Relaxed crystal structures

Mg2WN3 (C2/c), relaxed in r2SCAN:
{"group": "C2/c", "cell": {"a": 9.53, "b": 6.15, "c": 5.433, "beta": 117.28}, "sites": [["Mg", "8f", 0.1653, 0.0807, 0.0778], ["W", "4e", 0, 0.4203, 0.25], ["N", "4e", 0, 0.1132, 0.25], ["N", "8f", 0.1604, 0.4244, 0.0726]]}
